Relaxed structures from a DFT study of these cases:
- a 2-atom Bi cluster on bare AlN(10-10)
- a single Bi adatom on bare AlN(10-10)
- a 3-atom Bi cluster on bare AlN(10-10)
- a 4-atom Bi cluster on bare AlN(10-10)

They can include metastable forms and reference structures, such as a clean host or a free molecule. Learned potentials proposed many of the starting structures, and made any amorphous part.

A slab (Al48Bi4N48), relaxed in PBEsol with the first 48 atoms held:
100
Lattice="10.556 0 0 -4.6852 8.7729 0 0 0 27.4" pbc="T T F"
N 8.3 0.931 2
N 0.482 2.393 2
N 3.22 3.856 2
N 5.958 5.318 2
N -1.861 6.78 2
N 0.877 8.242 2
Al 1.306 0.851 2.201
Al 4.044 2.313 2.201
Al 6.782 3.775 2.201
Al -1.037 5.237 2.201
Al 1.701 6.699 2.201
Al 4.439 8.161 2.201
Al 6.656 0.716 2.763
N 3.024 0.928 2.84
Al -1.162 2.178 2.763
N 5.762 2.39 2.84
Al 1.576 3.64 2.763
N -2.057 3.853 2.84
Al 4.313 5.102 2.763
N 0.681 5.315 2.84
Al -3.505 6.564 2.763
N 3.419 6.777 2.84
Al -0.767 8.026 2.763
N -4.399 8.239 2.84
N 6.92 0.221 4.64
N -0.898 1.683 4.64
N 1.84 3.146 4.64
N 4.577 4.608 4.64
N -3.241 6.07 4.64
N -0.503 7.532 4.64
Al -0.01 0.019 4.68
Al 2.728 1.482 4.68
Al 5.466 2.944 4.68
Al -2.352 4.406 4.68
Al 0.386 5.868 4.68
Al 3.124 7.33 4.68
Al 5.277 0.003 5.512
N 1.644 0.218 5.535
Al 8.015 1.465 5.512
N 4.381 1.681 5.535
Al 0.197 2.927 5.512
N 7.119 3.143 5.535
Al 2.935 4.389 5.512
N -0.699 4.605 5.535
Al 5.672 5.852 5.512
N 2.039 6.067 5.535
Al -2.146 7.314 5.512
N 4.776 7.529 5.535
N 8.296 0.953 7.321
Al 4.097 2.198 7.343
N 0.474 2.421 7.347
Al 6.847 3.667 7.343
N 3.204 3.873 7.31
N 5.951 5.341 7.31
Al 1.76 6.588 7.34
N -1.879 6.801 7.347
Al 4.499 8.05 7.34
N 0.861 8.258 7.321
Al 1.362 0.733 7.357
Al -0.97 5.125 7.357
Al 6.637 0.752 8.182
N 2.998 0.961 8.242
Al 9.368 2.217 8.204
N 5.75 2.412 8.19
Al 1.593 3.667 8.234
N -2.07 3.892 8.242
Al 4.302 5.122 8.179
N 0.691 5.341 8.249
Al 7.019 6.564 8.234
N 3.407 6.799 8.231
Al -0.785 8.07 8.204
N 6.129 8.246 8.249
N 4.575 4.612 9.928
N 6.941 0.183 9.979
N 9.667 1.649 10.038
Al 5.476 2.925 10.027
Al 3.146 7.288 10.033
N -0.479 7.505 10.039
Al 2.748 1.462 10.124
N 1.877 3.163 10.09
Al 8.21 4.378 10.124
Al 0.389 5.811 10.076
N 7.28 6.048 10.09
Al -4.649 8.758 10.076
Al 0.145 3.036 10.682
Al -2.208 7.418 10.682
Al 5.246 0.118 10.763
Al 7.937 1.555 10.763
N 1.648 0.202 10.911
N 4.406 1.683 10.852
N 7.103 3.123 10.852
N -0.687 4.592 10.912
Al 3.04 4.382 10.989
Al 5.62 5.759 10.988
N 2.067 6.041 10.981
N 4.782 7.491 10.981
Bi 1.505 7.049 12.9
Bi 4.257 8.519 12.901
Bi 4.83 4.132 13.199
Bi 3.687 6.272 14.792

A slab (Al48Bi4N48), relaxed in rev-vdW-DF2 with the first 48 atoms held:
100
Lattice="10.556 0 0 -4.6852 8.7729 0 0 0 27.4" pbc="T T F"
N 8.3 0.931 2
N 0.482 2.393 2
N 3.22 3.856 2
N 5.958 5.318 2
N -1.861 6.78 2
N 0.877 8.242 2
Al 1.306 0.851 2.201
Al 4.044 2.313 2.201
Al 6.782 3.775 2.201
Al -1.037 5.237 2.201
Al 1.701 6.699 2.201
Al 4.439 8.161 2.201
Al 6.656 0.716 2.763
N 3.024 0.928 2.84
Al -1.162 2.178 2.763
N 5.762 2.39 2.84
Al 1.576 3.64 2.763
N -2.057 3.853 2.84
Al 4.313 5.102 2.763
N 0.681 5.315 2.84
Al -3.505 6.564 2.763
N 3.419 6.777 2.84
Al -0.767 8.026 2.763
N -4.399 8.239 2.84
N 6.92 0.221 4.64
N -0.898 1.683 4.64
N 1.84 3.146 4.64
N 4.577 4.608 4.64
N -3.241 6.07 4.64
N -0.503 7.532 4.64
Al -0.01 0.019 4.68
Al 2.728 1.482 4.68
Al 5.466 2.944 4.68
Al -2.352 4.406 4.68
Al 0.386 5.868 4.68
Al 3.124 7.33 4.68
Al 5.277 0.003 5.512
N 1.644 0.218 5.535
Al 8.015 1.465 5.512
N 4.381 1.681 5.535
Al 0.197 2.927 5.512
N 7.119 3.143 5.535
Al 2.935 4.389 5.512
N -0.699 4.605 5.535
Al 5.672 5.852 5.512
N 2.039 6.067 5.535
Al -2.146 7.314 5.512
N 4.776 7.529 5.535
N 8.296 0.953 7.327
Al 4.097 2.198 7.349
Al 6.847 3.667 7.349
N 3.205 3.874 7.317
N 5.95 5.341 7.317
Al 1.76 6.586 7.347
Al 4.5 8.05 7.348
N 0.862 8.258 7.327
Al 1.362 0.733 7.362
N 0.474 2.422 7.352
Al -0.97 5.125 7.362
N -1.88 6.802 7.352
Al 6.638 0.75 8.196
Al 9.369 2.216 8.216
N 5.75 2.412 8.2
Al 1.592 3.667 8.245
Al 4.302 5.123 8.194
Al 7.019 6.565 8.245
N 3.406 6.801 8.245
Al -0.785 8.068 8.216
N 2.997 0.96 8.253
N -2.068 3.892 8.252
N 0.689 5.341 8.262
N 6.13 8.247 8.262
N 4.575 4.612 9.949
N 6.942 0.181 10
Al 5.476 2.926 10.04
Al 2.749 1.462 10.141
N 9.668 1.648 10.055
N 1.875 3.159 10.105
Al 8.209 4.377 10.141
Al 0.391 5.811 10.096
N 7.284 6.048 10.105
Al 3.147 7.286 10.056
N -0.479 7.504 10.055
Al -4.65 8.756 10.095
Al 0.147 3.031 10.718
Al -2.204 7.412 10.718
Al 5.247 0.114 10.792
Al 7.94 1.552 10.792
N 1.649 0.2 10.931
N 4.408 1.682 10.87
N 7.103 3.121 10.87
N -0.687 4.59 10.931
Al 3.038 4.379 11.013
Al 5.624 5.76 11.013
N 2.066 6.043 11.008
N 4.782 7.494 11.009
Bi 1.485 7.047 12.957
Bi 4.27 8.535 12.957
Bi 4.842 4.111 13.236
Bi 3.694 6.263 14.869
